Relaxed structures from a DFT study of Ir (Fm-3m); under a constant hydrostatic pressure of 4 GPa, in tension along [111]

They can include metastable forms, forms that only their symmetry keeps from distorting, and reference structures, such as a clean host or a free molecule. Many lattices were held, and may come from another functional.

The crystal (Ir), relaxed in r2SCAN with its tensile strain held at 1% and its other strains free, under a hydrostatic pressure of 4 GPa:
{"group": "R-3m", "cell": {"a": 2.703, "c": 6.701}, "sites": [["Ir", "3a", 0, 0, 0]]}

The crystal (Ir), relaxed in r2SCAN with its tensile strain held at 2.5% and its other strains free, under a hydrostatic pressure of 4 GPa:
{"group": "R-3m", "cell": {"a": 2.695, "c": 6.8}, "sites": [["Ir", "3a", 0, 0, 0]]}

The crystal (Ir), relaxed in r2SCAN with its tensile strain held at 5% and its other strains free, under a hydrostatic pressure of 4 GPa:
{"group": "R-3m", "cell": {"a": 2.684, "c": 6.966}, "sites": [["Ir", "3a", 0, 0, 0]]}

The crystal (Ir), relaxed in r2SCAN with its tensile strain held at 7.5% and its other strains free, under a hydrostatic pressure of 4 GPa:
{"group": "R-3m", "cell": {"a": 2.675, "c": 7.132}, "sites": [["Ir", "3a", 0, 0, 0]]}

The crystal (Ir), relaxed in r2SCAN with its tensile strain held at 10% and its other strains free, under a hydrostatic pressure of 4 GPa:
{"group": "R-3m", "cell": {"a": 2.667, "c": 7.298}, "sites": [["Ir", "3a", 0, 0, 0]]}

The crystal (Ir), relaxed in r2SCAN with its tensile strain held at 12.5% and its other strains free, under a hydrostatic pressure of 4 GPa:
{"group": "R-3m", "cell": {"a": 2.658, "c": 7.464}, "sites": [["Ir", "3a", 0, 0, 0]]}

The crystal (Ir), relaxed in r2SCAN with its tensile strain held at 15% and its other strains free, under a hydrostatic pressure of 4 GPa:
{"group": "R-3m", "cell": {"a": 2.648, "c": 7.629}, "sites": [["Ir", "3a", 0, 0, 0]]}

The crystal (Ir), relaxed in r2SCAN with its tensile strain held at 20% and its other strains free, under a hydrostatic pressure of 4 GPa:
{"group": "R-3m", "cell": {"a": 2.631, "c": 7.961}, "sites": [["Ir", "3a", 0, 0, 0]]}

The crystal (Ir), relaxed in r2SCAN with its tensile strain held at 22.5% and its other strains free, under a hydrostatic pressure of 4 GPa:
{"group": "R-3m", "cell": {"a": 2.623, "c": 8.127}, "sites": [["Ir", "3a", 0, 0, 0]]}

The crystal (Ir), relaxed in r2SCAN with its tensile strain held at 17.5% and its other strains free, under a hydrostatic pressure of 4 GPa:
{"group": "R-3m", "cell": {"a": 2.639, "c": 7.795}, "sites": [["Ir", "3a", 0, 0, 0]]}

The crystal (Ir), relaxed in PBEsol with its tensile strain held at 1% and its other strains free, under a hydrostatic pressure of 4 GPa:
{"group": "R-3m", "cell": {"a": 2.693, "c": 6.677}, "sites": [["Ir", "3a", 0, 0, 0]]}

The crystal (Ir), relaxed in PBEsol with its tensile strain held at 2.5% and its other strains free, under a hydrostatic pressure of 4 GPa:
{"group": "R-3m", "cell": {"a": 2.686, "c": 6.776}, "sites": [["Ir", "3a", 0, 0, 0]]}

The crystal (Ir), relaxed in PBEsol with its tensile strain held at 5% and its other strains free, under a hydrostatic pressure of 4 GPa:
{"group": "R-3m", "cell": {"a": 2.675, "c": 6.942}, "sites": [["Ir", "3a", 0, 0, 0]]}

The crystal (Ir), relaxed in PBEsol with its tensile strain held at 7.5% and its other strains free, under a hydrostatic pressure of 4 GPa:
{"group": "R-3m", "cell": {"a": 2.666, "c": 7.107}, "sites": [["Ir", "3a", 0, 0, 0]]}

The crystal (Ir), relaxed in PBEsol with its tensile strain held at 10% and its other strains free, under a hydrostatic pressure of 4 GPa:
{"group": "R-3m", "cell": {"a": 2.657, "c": 7.272}, "sites": [["Ir", "3a", 0, 0, 0]]}

The crystal (Ir), relaxed in PBEsol with its tensile strain held at 12.5% and its other strains free, under a hydrostatic pressure of 4 GPa:
{"group": "R-3m", "cell": {"a": 2.648, "c": 7.438}, "sites": [["Ir", "3a", 0, 0, 0]]}

The crystal (Ir), relaxed in PBEsol with its tensile strain held at 15% and its other strains free, under a hydrostatic pressure of 4 GPa:
{"group": "R-3m", "cell": {"a": 2.638, "c": 7.603}, "sites": [["Ir", "3a", 0, 0, 0]]}

The crystal (Ir), relaxed in PBEsol with its tensile strain held at 20% and its other strains free, under a hydrostatic pressure of 4 GPa:
{"group": "R-3m", "cell": {"a": 2.621, "c": 7.933}, "sites": [["Ir", "3a", 0, 0, 0]]}

The crystal (Ir), relaxed in PBEsol with its tensile strain held at 22.5% and its other strains free, under a hydrostatic pressure of 4 GPa:
{"group": "R-3m", "cell": {"a": 2.613, "c": 8.099}, "sites": [["Ir", "3a", 0, 0, 0]]}

The crystal (Ir), relaxed in PBEsol with its tensile strain held at 17.5% and its other strains free, under a hydrostatic pressure of 4 GPa:
{"group": "R-3m", "cell": {"a": 2.63, "c": 7.768}, "sites": [["Ir", "3a", 0, 0, 0]]}

The crystal (Ir), relaxed in RPBE with its tensile strain held at 1% and its other strains free, under a hydrostatic pressure of 4 GPa:
{"group": "R-3m", "cell": {"a": 2.731, "c": 6.771}, "sites": [["Ir", "3a", 0, 0, 0]]}

The crystal (Ir), relaxed in RPBE with its tensile strain held at 2.5% and its other strains free, under a hydrostatic pressure of 4 GPa:
{"group": "R-3m", "cell": {"a": 2.724, "c": 6.871}, "sites": [["Ir", "3a", 0, 0, 0]]}

The crystal (Ir), relaxed in RPBE with its tensile strain held at 5% and its other strains free, under a hydrostatic pressure of 4 GPa:
{"group": "R-3m", "cell": {"a": 2.713, "c": 7.039}, "sites": [["Ir", "3a", 0, 0, 0]]}

The crystal (Ir), relaxed in RPBE with its tensile strain held at 7.5% and its other strains free, under a hydrostatic pressure of 4 GPa:
{"group": "R-3m", "cell": {"a": 2.704, "c": 7.206}, "sites": [["Ir", "3a", 0, 0, 0]]}

The crystal (Ir), relaxed in RPBE with its tensile strain held at 10% and its other strains free, under a hydrostatic pressure of 4 GPa:
{"group": "R-3m", "cell": {"a": 2.695, "c": 7.374}, "sites": [["Ir", "3a", 0, 0, 0]]}

The crystal (Ir), relaxed in RPBE with its tensile strain held at 12.5% and its other strains free, under a hydrostatic pressure of 4 GPa:
{"group": "R-3m", "cell": {"a": 2.686, "c": 7.542}, "sites": [["Ir", "3a", 0, 0, 0]]}

The crystal (Ir), relaxed in RPBE with its tensile strain held at 15% and its other strains free, under a hydrostatic pressure of 4 GPa:
{"group": "R-3m", "cell": {"a": 2.676, "c": 7.709}, "sites": [["Ir", "3a", 0, 0, 0]]}

The crystal (Ir), relaxed in RPBE with its tensile strain held at 20% and its other strains free, under a hydrostatic pressure of 4 GPa:
{"group": "R-3m", "cell": {"a": 2.659, "c": 8.044}, "sites": [["Ir", "3a", 0, 0, 0]]}

The crystal (Ir), relaxed in RPBE with its tensile strain held at 22.5% and its other strains free, under a hydrostatic pressure of 4 GPa:
{"group": "R-3m", "cell": {"a": 2.651, "c": 8.212}, "sites": [["Ir", "3a", 0, 0, 0]]}

The crystal (Ir), relaxed in RPBE with its tensile strain held at 17.5% and its other strains free, under a hydrostatic pressure of 4 GPa:
{"group": "R-3m", "cell": {"a": 2.667, "c": 7.877}, "sites": [["Ir", "3a", 0, 0, 0]]}
